Relaxed structures from a DFT study of O in place of N at the 180° domain wall on (21-30) in wurtzite GaN

They can include metastable forms and reference structures, such as a clean host or a free molecule. Learned potentials proposed many of the starting structures, and made any amorphous part.

The defect with the wall at one place (Ga108N107O, charge +1), relaxed in r2SCAN+rVV10:
216
Lattice="10.3488 0 0 0 8.4054 0 -0.0001 2.9988 28.1843" pbc="T T T"
N 2.779 0.242 0.39
N 7.954 0.242 0.39
Ga 4.755 0.259 0.397
Ga 9.929 0.259 0.397
N 0.192 2.029 0.742
Ga 2.168 2.012 0.743
N 5.366 2.03 0.742
Ga 7.342 2.012 0.743
N 2.775 5.655 1.442
N 7.95 5.655 1.441
Ga 4.755 5.66 1.451
Ga 9.929 5.66 1.451
Ga 2.146 7.441 1.746
Ga 7.321 7.441 1.745
N 0.207 7.45 1.76
N 5.382 7.45 1.76
Ga 4.732 2.648 2.446
Ga 9.907 2.648 2.447
N 2.79 2.649 2.456
N 7.965 2.649 2.455
N 0.204 4.44 2.805
Ga 2.147 4.445 2.792
N 5.379 4.441 2.804
Ga 7.322 4.445 2.791
N 2.786 8.05 3.49
Ga 4.733 8.054 3.491
N 7.961 8.05 3.489
Ga 9.907 8.053 3.492
N 0.2 1.447 3.841
Ga 2.148 1.443 3.836
N 5.374 1.447 3.84
Ga 7.322 1.442 3.835
N 2.787 5.045 4.535
Ga 4.734 5.046 4.532
N 7.961 5.045 4.533
Ga 9.908 5.046 4.533
N 0.2 6.847 4.877
Ga 2.15 6.847 4.868
N 5.374 6.847 4.876
Ga 7.324 6.847 4.866
N 2.787 2.045 5.574
Ga 4.736 2.045 5.566
N 7.961 2.045 5.573
Ga 9.91 2.045 5.567
N 0.2 3.845 5.923
Ga 2.149 3.845 5.912
N 5.374 3.845 5.922
Ga 7.323 3.845 5.911
N 2.787 7.447 6.612
Ga 4.736 7.447 6.603
N 7.962 7.447 6.609
Ga 9.91 7.447 6.604
Ga 7.322 0.842 6.948
N 0.2 0.842 6.961
Ga 2.149 0.842 6.95
N 5.374 0.842 6.959
Ga 4.736 4.446 7.648
Ga 9.91 4.445 7.647
N 2.786 4.446 7.657
N 7.961 4.446 7.654
N 0.199 6.248 8.002
Ga 2.147 6.247 7.984
N 5.372 6.248 7.999
Ga 7.319 6.247 7.98
N 2.785 1.44 8.694
Ga 4.734 1.445 8.68
N 7.961 1.44 8.692
Ga 9.908 1.444 8.681
N 0.199 3.243 9.046
Ga 2.147 3.238 9.023
N 5.371 3.243 9.043
Ga 7.317 3.237 9.019
Ga 4.734 6.849 9.725
N 2.789 6.852 9.732
N 7.965 6.854 9.725
Ga 9.904 6.851 9.721
N 0.203 8.644 10.084
Ga 2.146 8.647 10.075
N 5.375 8.645 10.077
Ga 7.315 8.645 10.069
N 2.796 3.843 10.773
N 7.966 3.842 10.766
Ga 9.899 3.849 10.765
Ga 4.738 3.851 10.773
N 0.181 5.634 11.096
Ga 2.173 5.628 11.067
N 5.364 5.639 11.091
Ga 7.34 5.631 11.058
N 2.775 9.265 11.795
Ga 4.754 9.281 11.778
N 7.95 9.262 11.789
Ga 9.918 9.284 11.776
Ga 2.172 2.632 12.122
N 5.369 2.646 12.143
Ga 7.339 2.629 12.115
N 0.184 2.655 12.146
N 2.216 6.244 12.932
N 7.432 6.243 12.916
Ga 0.272 6.318 12.877
Ga 5.432 6.263 12.917
Ga 2.85 8.021 13.278
N 4.824 8.03 13.273
Ga 8.004 8.027 13.276
N 9.983 8.036 13.292
Ga 0.272 3.196 13.979
N 2.221 3.266 13.977
Ga 5.433 3.252 13.978
N 7.439 3.253 13.965
Ga 2.876 5.043 14.28
N 4.815 5.048 14.289
Ga 7.959 5.043 14.281
O 9.982 5.05 14.293
Ga 0.289 8.657 14.99
N 2.225 8.659 14.987
Ga 5.45 8.651 14.982
N 7.394 8.656 14.988
N 4.812 2.043 15.332
Ga 8.031 2.043 15.339
Ga 2.871 2.05 15.335
N 9.977 2.05 15.345
N 2.225 5.649 16.013
N 7.418 5.649 16.018
Ga 5.452 5.654 16.034
Ga 0.311 5.681 16.111
N 4.817 7.45 16.37
Ga 2.873 7.457 16.379
Ga 8.033 7.457 16.38
N 9.985 7.452 16.362
Ga 0.289 2.642 17.086
N 2.231 2.645 17.065
Ga 5.452 2.644 17.077
N 7.4 2.644 17.066
Ga 2.871 4.443 17.419
N 4.818 4.449 17.405
Ga 8.032 4.442 17.421
N 9.986 4.445 17.396
N 2.225 8.048 18.101
Ga 5.452 8.049 18.115
N 7.402 8.048 18.103
Ga 0.279 8.055 18.122
N 9.986 9.85 18.449
Ga 2.867 9.849 18.462
N 4.814 9.849 18.45
Ga 8.035 9.85 18.463
N 2.225 5.046 19.137
N 7.401 5.047 19.14
Ga 0.279 5.047 19.161
Ga 5.451 5.048 19.154
Ga 2.865 6.848 19.5
N 4.813 6.848 19.489
Ga 8.037 6.847 19.5
N 9.987 6.846 19.486
Ga 0.277 10.448 20.197
N 2.225 10.448 20.183
Ga 5.45 10.449 20.195
N 7.399 10.449 20.184
Ga 2.864 3.844 20.537
N 4.812 3.845 20.526
Ga 8.035 3.844 20.538
N 9.985 3.844 20.524
Ga 0.276 7.447 21.234
N 2.224 7.447 21.221
Ga 5.45 7.448 21.233
N 7.399 7.447 21.222
Ga 2.863 9.247 21.579
N 4.812 9.248 21.57
Ga 8.036 9.247 21.58
N 9.986 9.247 21.57
Ga 0.275 4.444 22.27
N 2.224 4.445 22.259
Ga 5.449 4.445 22.27
N 7.398 4.445 22.26
Ga 2.863 6.245 22.616
N 4.811 6.245 22.608
Ga 8.036 6.245 22.616
N 9.986 6.244 22.607
Ga 0.274 9.847 23.314
N 2.224 9.848 23.305
Ga 5.448 9.848 23.314
N 7.398 9.848 23.305
Ga 2.864 3.244 23.65
N 4.811 3.245 23.647
N 9.986 3.245 23.646
Ga 8.038 3.244 23.65
Ga 0.276 6.847 24.347
N 2.224 6.843 24.341
Ga 5.45 6.847 24.347
N 7.398 6.843 24.342
Ga 2.865 8.641 24.691
N 4.812 8.645 24.692
Ga 8.039 8.641 24.691
N 9.986 8.645 24.692
Ga 0.276 3.844 25.39
N 2.219 3.849 25.377
Ga 5.45 3.844 25.391
N 7.394 3.849 25.377
Ga 2.866 5.641 25.736
N 4.807 5.64 25.726
Ga 8.04 5.641 25.736
N 9.982 5.64 25.726
N 2.216 9.245 26.422
N 7.391 9.245 26.422
Ga 0.277 9.254 26.436
Ga 5.452 9.254 26.436
Ga 2.843 11.035 26.732
N 4.823 11.04 26.74
Ga 8.017 11.035 26.732
N 9.997 11.04 26.739
Ga 0.256 6.278 27.439
N 2.232 6.26 27.44
Ga 5.43 6.278 27.439
N 7.406 6.26 27.44
Ga 2.843 8.031 27.785
N 4.818 8.047 27.791
Ga 8.018 8.031 27.785
N 9.993 8.047 27.791

The defect with the wall at one place (Ga108N107O, charge +1), relaxed in r2SCAN+rVV10:
216
Lattice="10.3488 0 0 0 8.4054 0 -0.0001 2.9988 28.1843" pbc="T T T"
N 2.78 0.242 0.39
N 7.955 0.242 0.391
Ga 4.755 0.258 0.397
Ga 9.93 0.258 0.397
N 0.192 2.029 0.742
Ga 2.168 2.012 0.743
N 5.367 2.029 0.742
Ga 7.343 2.011 0.743
N 2.776 5.655 1.441
N 7.951 5.655 1.442
Ga 4.756 5.66 1.45
Ga 9.93 5.66 1.45
Ga 2.147 7.441 1.747
Ga 7.322 7.441 1.747
N 0.208 7.45 1.761
N 5.383 7.45 1.76
Ga 4.734 2.648 2.447
Ga 9.908 2.648 2.447
N 2.792 2.649 2.456
N 7.966 2.649 2.456
N 0.206 4.44 2.804
Ga 2.149 4.446 2.791
N 5.38 4.441 2.804
Ga 7.323 4.445 2.791
N 2.788 8.05 3.491
N 7.962 8.049 3.491
Ga 4.735 8.053 3.493
Ga 9.909 8.053 3.493
N 0.201 1.446 3.841
Ga 2.15 1.442 3.836
N 5.376 1.446 3.841
Ga 7.324 1.442 3.836
N 2.788 5.045 4.534
Ga 4.736 5.046 4.532
N 7.963 5.045 4.534
Ga 9.91 5.046 4.532
N 0.202 6.847 4.88
Ga 2.152 6.847 4.87
N 5.376 6.847 4.878
Ga 7.326 6.847 4.87
N 2.789 2.044 5.575
Ga 4.738 2.044 5.567
N 7.964 2.044 5.575
Ga 9.913 2.044 5.568
N 0.202 3.844 5.922
Ga 2.151 3.845 5.911
N 5.377 3.845 5.921
Ga 7.325 3.845 5.91
N 2.789 7.447 6.613
Ga 4.739 7.448 6.605
N 7.964 7.446 6.615
Ga 9.913 7.447 6.605
N 0.202 0.842 6.964
Ga 2.152 0.843 6.952
N 5.376 0.843 6.962
Ga 7.325 0.842 6.951
Ga 4.738 4.445 7.645
Ga 9.912 4.443 7.644
N 2.79 4.446 7.654
N 7.964 4.445 7.653
N 0.203 6.244 8.003
Ga 2.153 6.247 7.99
N 5.377 6.246 8.001
Ga 7.325 6.245 7.989
N 2.789 1.444 8.697
Ga 4.739 1.443 8.686
N 7.964 1.441 8.697
Ga 9.914 1.442 8.687
N 0.203 3.245 9.042
Ga 2.151 3.245 9.024
N 5.375 3.245 9.04
Ga 7.321 3.242 9.02
N 2.788 6.845 9.736
Ga 4.737 6.849 9.72
N 7.966 6.842 9.739
Ga 9.913 6.851 9.716
N 0.202 8.647 10.09
Ga 2.151 8.645 10.068
N 5.373 8.646 10.084
Ga 7.319 8.642 10.064
Ga 4.739 3.844 10.767
N 7.967 3.848 10.766
Ga 9.905 3.842 10.76
N 2.795 3.854 10.77
N 0.207 5.634 11.129
Ga 2.156 5.646 11.116
N 5.382 5.643 11.119
Ga 7.317 5.636 11.104
N 7.973 9.24 11.812
N 2.793 9.253 11.816
Ga 4.736 9.254 11.814
Ga 9.908 9.258 11.813
N 0.181 2.645 12.137
Ga 2.174 2.639 12.11
N 5.367 2.635 12.131
Ga 7.342 2.626 12.103
N 2.777 6.265 12.832
Ga 4.753 6.284 12.817
N 7.97 6.254 12.842
Ga 9.903 6.327 12.768
N 0.194 8.046 13.192
Ga 2.178 8.039 13.174
N 5.371 8.048 13.179
Ga 7.338 8.045 13.175
Ga 0.266 3.204 13.967
N 7.433 3.245 13.954
N 2.214 3.261 13.968
Ga 5.431 3.251 13.963
Ga 2.863 5.019 14.313
N 4.839 5.031 14.31
Ga 7.911 5.029 14.303
O 9.995 5.028 14.32
Ga 0.263 8.667 15.031
N 2.235 8.667 15.012
Ga 5.427 8.661 15.024
N 7.411 8.66 15.012
Ga 2.868 2.046 15.328
N 4.806 2.05 15.327
Ga 8.03 2.038 15.333
N 9.972 2.058 15.34
N 2.214 5.652 16.013
Ga 5.448 5.652 16.031
N 7.408 5.653 16.022
Ga 0.3 5.672 16.093
N 4.807 7.442 16.374
N 9.976 7.441 16.363
Ga 2.866 7.458 16.371
Ga 8.03 7.459 16.375
Ga 0.286 2.647 17.085
N 2.228 2.649 17.061
Ga 5.449 2.649 17.075
N 7.397 2.647 17.061
Ga 2.867 4.444 17.421
Ga 8.03 4.44 17.424
N 9.982 4.446 17.397
N 4.813 4.451 17.408
N 2.222 8.046 18.099
Ga 5.449 8.049 18.119
N 7.398 8.046 18.103
Ga 0.278 8.052 18.123
N 4.811 9.85 18.446
N 9.983 9.849 18.444
Ga 2.862 9.849 18.457
Ga 8.031 9.85 18.458
N 2.222 5.048 19.137
N 7.398 5.048 19.14
Ga 0.275 5.047 19.159
Ga 5.448 5.048 19.155
Ga 2.862 6.849 19.499
N 4.81 6.848 19.49
Ga 8.034 6.848 19.5
N 9.984 6.846 19.486
Ga 0.274 10.447 20.194
N 2.222 10.448 20.18
Ga 5.447 10.449 20.193
N 7.397 10.449 20.181
Ga 2.861 3.844 20.535
N 4.809 3.845 20.527
Ga 8.033 3.844 20.537
N 9.983 3.843 20.523
Ga 0.274 7.447 21.233
N 2.222 7.447 21.221
Ga 5.448 7.448 21.234
N 7.397 7.447 21.223
Ga 2.861 9.248 21.577
N 4.81 9.249 21.569
Ga 8.034 9.248 21.578
N 9.984 9.247 21.568
Ga 0.274 4.444 22.269
N 2.222 4.445 22.258
Ga 5.447 4.444 22.27
N 7.397 4.445 22.26
Ga 2.861 6.245 22.615
N 4.81 6.245 22.609
Ga 8.035 6.245 22.616
N 9.984 6.244 22.607
Ga 0.273 9.847 23.313
N 2.223 9.848 23.303
Ga 5.447 9.848 23.313
N 7.397 9.848 23.304
Ga 2.863 3.244 23.649
N 4.81 3.245 23.648
Ga 8.037 3.244 23.65
N 9.985 3.244 23.646
Ga 0.275 6.847 24.346
N 2.223 6.843 24.341
Ga 5.449 6.847 24.347
N 7.398 6.843 24.342
Ga 2.864 8.641 24.69
N 4.811 8.645 24.691
Ga 8.039 8.641 24.69
N 9.986 8.645 24.691
Ga 0.276 3.844 25.39
N 2.219 3.849 25.377
Ga 5.45 3.844 25.391
N 7.393 3.849 25.377
Ga 2.865 5.641 25.735
N 4.807 5.64 25.727
Ga 8.04 5.641 25.736
N 9.982 5.64 25.726
N 2.216 9.245 26.421
N 7.391 9.245 26.421
Ga 0.277 9.254 26.436
Ga 5.451 9.254 26.436
Ga 2.843 11.035 26.732
N 4.823 11.04 26.74
Ga 8.017 11.035 26.732
N 9.997 11.039 26.74
Ga 0.256 6.277 27.439
N 2.232 6.26 27.44
Ga 5.43 6.278 27.44
N 7.407 6.26 27.44
Ga 2.843 8.031 27.785
N 4.819 8.047 27.791
Ga 8.018 8.031 27.785
N 9.993 8.047 27.791

The defect with the wall at one place (Ga108N107O, charge +1), relaxed in r2SCAN+rVV10:
216
Lattice="10.3488 0 0 0 8.4054 0 -0.0001 2.9988 28.1843" pbc="T T T"
N 2.782 0.242 0.392
N 7.957 0.242 0.393
Ga 4.757 0.259 0.399
Ga 9.932 0.258 0.399
N 0.195 2.03 0.743
Ga 2.171 2.012 0.744
N 5.369 2.029 0.743
Ga 7.345 2.012 0.745
N 2.778 5.655 1.443
N 7.953 5.655 1.444
Ga 4.758 5.66 1.452
Ga 9.932 5.66 1.452
Ga 2.15 7.441 1.748
Ga 7.324 7.441 1.749
N 0.211 7.45 1.763
N 5.385 7.45 1.762
Ga 4.736 2.648 2.448
Ga 9.91 2.648 2.448
N 2.794 2.649 2.457
N 7.969 2.649 2.457
N 0.208 4.441 2.806
Ga 2.151 4.446 2.793
N 5.382 4.441 2.806
Ga 7.326 4.446 2.794
N 2.79 8.05 3.492
N 7.965 8.05 3.493
Ga 4.737 8.054 3.494
Ga 9.912 8.053 3.495
N 0.204 1.447 3.842
Ga 2.152 1.443 3.837
N 5.378 1.447 3.841
Ga 7.327 1.443 3.838
N 2.791 5.045 4.536
Ga 4.739 5.046 4.534
N 7.966 5.045 4.536
Ga 9.913 5.046 4.534
N 0.205 6.847 4.881
Ga 2.155 6.847 4.872
N 5.379 6.848 4.88
Ga 7.329 6.847 4.872
N 2.792 2.046 5.575
Ga 4.741 2.045 5.568
N 7.967 2.045 5.576
Ga 9.915 2.045 5.568
N 0.206 3.845 5.924
Ga 2.155 3.846 5.914
N 5.38 3.846 5.924
Ga 7.328 3.846 5.914
N 2.793 7.447 6.615
Ga 4.742 7.448 6.607
N 7.967 7.447 6.617
Ga 9.916 7.448 6.607
N 0.206 0.843 6.962
Ga 2.155 0.843 6.951
N 5.38 0.844 6.961
Ga 7.328 0.843 6.952
Ga 4.742 4.447 7.647
Ga 9.915 4.446 7.646
N 2.793 4.447 7.656
N 7.967 4.447 7.657
N 0.207 6.246 8.007
Ga 2.157 6.247 7.992
N 5.38 6.248 8.004
Ga 7.329 6.247 7.993
N 2.793 1.444 8.694
Ga 4.742 1.443 8.684
N 7.968 1.444 8.695
Ga 9.916 1.443 8.683
N 0.207 3.244 9.043
Ga 2.156 3.244 9.029
N 5.379 3.244 9.043
Ga 7.327 3.243 9.029
N 2.792 6.848 9.74
Ga 4.744 6.849 9.727
N 7.968 6.847 9.743
Ga 9.916 6.85 9.723
Ga 2.155 8.65 10.066
N 0.206 8.65 10.085
N 5.38 8.651 10.082
Ga 7.326 8.651 10.068
N 2.794 3.844 10.774
Ga 4.744 3.846 10.763
N 7.964 3.843 10.775
Ga 9.907 3.844 10.754
N 0.207 5.637 11.134
Ga 2.157 5.639 11.103
N 5.376 5.646 11.126
Ga 7.321 5.64 11.106
Ga 4.744 9.248 11.809
Ga 9.913 9.25 11.806
N 2.798 9.257 11.811
N 7.973 9.257 11.814
Ga 2.16 2.644 12.15
N 5.381 2.641 12.163
Ga 7.322 2.646 12.157
N 0.215 2.651 12.157
Ga 9.891 6.298 12.803
N 2.785 6.247 12.856
N 7.979 6.242 12.864
Ga 4.743 6.257 12.853
N 0.197 8.037 13.179
Ga 2.181 8.047 13.16
N 5.365 8.039 13.172
Ga 7.343 8.043 13.162
Ga 9.922 3.224 13.848
N 2.756 3.26 13.879
Ga 4.759 3.268 13.868
N 7.975 3.278 13.871
O 0.195 5.047 14.213
Ga 2.276 5.042 14.232
N 5.352 5.047 14.224
Ga 7.328 5.036 14.218
N 2.234 8.649 15.004
Ga 0.266 8.671 15.015
Ga 5.432 8.663 15.013
N 7.411 8.656 15.004
Ga 2.849 2.009 15.371
N 4.82 2.03 15.354
Ga 8.014 2.019 15.369
N 10.004 2.042 15.356
N 2.221 5.652 16.038
Ga 0.286 5.686 16.138
Ga 5.436 5.662 16.075
N 7.415 5.658 16.05
N 4.803 7.448 16.372
Ga 8.03 7.447 16.366
Ga 2.872 7.455 16.369
N 9.977 7.45 16.358
Ga 0.286 2.645 17.077
N 2.223 2.648 17.071
Ga 5.452 2.647 17.07
N 7.395 2.653 17.069
Ga 2.869 4.437 17.423
N 4.805 4.443 17.413
Ga 8.03 4.449 17.415
N 9.98 4.439 17.402
N 2.223 8.046 18.097
Ga 0.278 8.058 18.123
Ga 5.454 8.053 18.119
N 7.401 8.05 18.099
N 9.984 9.853 18.447
Ga 2.867 9.845 18.466
Ga 8.033 9.849 18.463
N 4.813 9.851 18.451
N 2.222 5.046 19.138
N 7.4 5.046 19.143
Ga 0.276 5.046 19.166
Ga 5.451 5.047 19.16
Ga 2.863 6.848 19.498
N 4.811 6.848 19.488
Ga 8.033 6.849 19.497
N 9.985 6.847 19.484
Ga 0.275 10.447 20.196
N 2.223 10.448 20.183
Ga 5.449 10.449 20.195
N 7.398 10.449 20.185
Ga 2.862 3.844 20.538
N 4.81 3.845 20.529
Ga 8.034 3.845 20.539
N 9.984 3.843 20.527
Ga 0.275 7.447 21.233
N 2.223 7.447 21.221
Ga 5.449 7.448 21.233
N 7.398 7.447 21.222
Ga 2.862 9.247 21.58
N 4.811 9.248 21.571
Ga 8.035 9.247 21.58
N 9.985 9.247 21.57
Ga 0.275 4.444 22.273
N 2.223 4.445 22.26
Ga 5.449 4.444 22.273
N 7.398 4.445 22.263
Ga 2.862 6.245 22.616
N 4.811 6.245 22.609
Ga 8.036 6.245 22.616
N 9.985 6.245 22.607
Ga 0.274 9.847 23.314
N 2.224 9.847 23.305
Ga 5.448 9.848 23.315
N 7.398 9.848 23.306
N 4.811 3.245 23.649
N 9.986 3.244 23.648
Ga 2.865 3.243 23.651
Ga 8.039 3.244 23.652
Ga 0.276 6.847 24.347
N 2.224 6.843 24.342
Ga 5.451 6.847 24.348
N 7.399 6.843 24.343
Ga 2.866 8.641 24.692
N 4.813 8.645 24.693
Ga 8.04 8.641 24.692
N 9.987 8.645 24.693
Ga 0.277 3.844 25.392
N 2.22 3.849 25.378
Ga 5.452 3.844 25.392
N 7.395 3.849 25.379
Ga 2.867 5.642 25.736
N 4.809 5.641 25.727
Ga 8.041 5.642 25.737
N 9.983 5.64 25.727
N 2.218 9.245 26.423
N 7.392 9.245 26.423
Ga 0.279 9.254 26.437
Ga 5.453 9.254 26.438
Ga 2.845 11.035 26.733
N 4.824 11.04 26.742
Ga 8.019 11.035 26.734
N 9.999 11.04 26.742
Ga 0.258 6.278 27.441
N 2.234 6.26 27.441
Ga 5.432 6.278 27.441
N 7.408 6.26 27.441
Ga 2.845 8.031 27.787
N 4.82 8.047 27.793
Ga 8.02 8.031 27.787
N 9.995 8.047 27.793

The defect with the wall at one place (Ga108N107O, charge +1), relaxed in r2SCAN+rVV10:
216
Lattice="10.3488 0 0 0 8.4054 0 -0.0001 2.9988 28.1843" pbc="T T T"
N 2.782 0.242 0.392
N 7.957 0.242 0.392
Ga 4.757 0.259 0.399
Ga 9.932 0.259 0.399
N 0.194 2.029 0.744
Ga 2.17 2.012 0.744
N 5.369 2.029 0.744
Ga 7.345 2.012 0.745
N 2.778 5.655 1.443
N 7.953 5.656 1.444
Ga 4.758 5.66 1.452
Ga 9.932 5.66 1.452
Ga 2.149 7.441 1.748
Ga 7.324 7.441 1.748
N 0.21 7.45 1.762
N 5.385 7.45 1.762
Ga 4.736 2.648 2.448
Ga 9.91 2.648 2.449
N 2.794 2.65 2.457
N 7.968 2.649 2.458
N 0.208 4.441 2.807
Ga 2.151 4.446 2.793
N 5.382 4.441 2.806
Ga 7.325 4.446 2.794
N 2.79 8.05 3.492
Ga 4.737 8.054 3.494
N 7.964 8.05 3.492
Ga 9.911 8.054 3.494
N 0.203 1.447 3.842
Ga 2.152 1.443 3.837
N 5.378 1.447 3.842
Ga 7.326 1.443 3.838
N 2.791 5.045 4.536
Ga 4.738 5.047 4.534
N 7.965 5.045 4.537
Ga 9.912 5.046 4.534
N 0.204 6.847 4.881
Ga 2.155 6.848 4.871
N 5.379 6.848 4.879
Ga 7.329 6.848 4.872
N 2.792 2.046 5.575
Ga 4.741 2.046 5.568
N 7.966 2.046 5.576
Ga 9.915 2.045 5.569
N 0.205 3.845 5.925
Ga 2.154 3.846 5.914
N 5.379 3.846 5.923
Ga 7.328 3.846 5.915
N 2.792 7.448 6.614
Ga 4.741 7.449 6.605
N 7.967 7.448 6.615
Ga 9.915 7.448 6.606
N 0.205 0.843 6.964
Ga 2.154 0.843 6.952
N 5.379 0.844 6.962
Ga 7.328 0.843 6.953
Ga 4.741 4.447 7.647
Ga 9.915 4.445 7.647
N 2.792 4.447 7.657
N 7.967 4.447 7.658
N 0.206 6.246 8.005
Ga 2.156 6.247 7.989
N 5.38 6.248 8.001
Ga 7.328 6.247 7.991
N 2.792 1.444 8.695
Ga 4.741 1.445 8.685
N 7.967 1.444 8.697
Ga 9.915 1.444 8.684
N 0.205 3.245 9.045
Ga 2.155 3.244 9.029
N 5.378 3.246 9.043
Ga 7.326 3.244 9.03
N 2.791 6.848 9.736
Ga 4.742 6.85 9.722
N 7.968 6.848 9.739
Ga 9.914 6.85 9.72
N 0.205 8.649 10.087
Ga 2.156 8.65 10.07
N 5.379 8.649 10.082
Ga 7.327 8.65 10.072
N 2.792 3.846 10.776
Ga 4.744 3.845 10.767
N 7.964 3.846 10.778
Ga 9.908 3.843 10.76
N 0.207 5.641 11.131
Ga 2.157 5.644 11.101
N 5.377 5.65 11.121
Ga 7.321 5.646 11.105
N 2.79 9.249 11.815
N 7.967 9.249 11.819
Ga 4.741 9.251 11.803
Ga 9.912 9.253 11.801
Ga 2.157 2.642 12.144
Ga 7.32 2.643 12.148
N 5.376 2.644 12.165
N 0.206 2.656 12.168
Ga 4.744 6.253 12.846
Ga 9.894 6.292 12.8
N 7.978 6.249 12.86
N 2.781 6.255 12.851
N 0.211 8.039 13.208
N 5.381 8.044 13.197
Ga 2.156 8.057 13.201
Ga 7.321 8.054 13.205
N 2.785 3.247 13.894
Ga 4.743 3.244 13.899
Ga 9.892 3.195 13.886
N 7.979 3.26 13.896
O 0.192 5.039 14.204
Ga 2.283 5.043 14.218
N 5.347 5.041 14.213
Ga 7.326 5.04 14.204
N 2.782 8.666 14.909
Ga 4.762 8.68 14.909
N 7.959 8.673 14.91
Ga 9.928 8.69 14.911
Ga 2.18 2.029 15.265
N 5.368 2.047 15.26
Ga 7.341 2.036 15.264
N 0.201 2.062 15.259
N 2.219 5.641 16.027
N 7.411 5.649 16.04
Ga 0.287 5.684 16.122
Ga 5.436 5.663 16.061
Ga 2.85 7.427 16.404
N 4.818 7.431 16.395
Ga 8.011 7.422 16.401
N 9.997 7.433 16.383
Ga 0.262 2.654 17.118
N 2.238 2.65 17.095
Ga 5.431 2.657 17.113
N 7.412 2.656 17.095
Ga 2.871 4.429 17.417
N 4.802 4.45 17.41
Ga 8.031 4.441 17.409
N 9.977 4.446 17.398
N 2.218 8.048 18.104
Ga 0.278 8.055 18.116
Ga 5.454 8.051 18.112
N 7.396 8.053 18.105
Ga 2.867 9.845 18.46
N 4.808 9.843 18.455
N 9.979 9.843 18.452
Ga 8.034 9.851 18.457
N 2.223 5.048 19.134
N 7.401 5.048 19.139
Ga 0.277 5.051 19.165
Ga 5.453 5.052 19.159
Ga 2.865 6.845 19.503
N 4.812 6.85 19.491
Ga 8.035 6.847 19.502
N 9.985 6.849 19.486
Ga 0.277 10.446 20.201
N 2.224 10.446 20.184
Ga 5.451 10.448 20.2
N 7.399 10.447 20.185
Ga 2.862 3.843 20.534
N 4.811 3.845 20.526
Ga 8.033 3.844 20.535
N 9.984 3.843 20.523
Ga 0.275 7.447 21.234
N 2.223 7.447 21.222
Ga 5.449 7.448 21.235
N 7.398 7.448 21.223
Ga 2.862 9.247 21.581
N 4.811 9.248 21.573
Ga 8.036 9.248 21.581
N 9.985 9.247 21.572
Ga 0.275 4.444 22.27
N 2.223 4.444 22.258
Ga 5.449 4.444 22.271
N 7.398 4.444 22.26
Ga 2.863 6.244 22.617
N 4.811 6.245 22.61
Ga 8.036 6.245 22.617
N 9.985 6.244 22.608
Ga 0.274 9.847 23.316
N 2.224 9.847 23.306
Ga 5.448 9.848 23.316
N 7.398 9.848 23.307
N 4.812 3.245 23.648
N 9.986 3.244 23.647
Ga 2.864 3.244 23.65
Ga 8.038 3.244 23.651
Ga 0.276 6.846 24.348
N 2.224 6.842 24.342
Ga 5.451 6.847 24.348
N 7.399 6.843 24.343
Ga 2.866 8.641 24.692
N 4.813 8.645 24.694
Ga 8.04 8.641 24.692
N 9.987 8.644 24.693
Ga 0.277 3.844 25.391
N 2.22 3.849 25.378
Ga 5.452 3.844 25.392
N 7.395 3.849 25.379
Ga 2.867 5.641 25.737
N 4.809 5.64 25.728
Ga 8.041 5.641 25.737
N 9.983 5.64 25.727
N 2.217 9.245 26.423
N 7.392 9.245 26.424
Ga 0.279 9.254 26.438
Ga 5.453 9.254 26.438
Ga 2.845 11.035 26.733
N 4.824 11.04 26.741
Ga 8.019 11.035 26.733
N 9.999 11.04 26.741
Ga 0.258 6.278 27.441
N 2.233 6.26 27.441
Ga 5.432 6.278 27.441
N 7.408 6.26 27.442
Ga 2.845 8.031 27.787
N 4.82 8.047 27.793
Ga 8.019 8.031 27.787
N 9.995 8.047 27.793
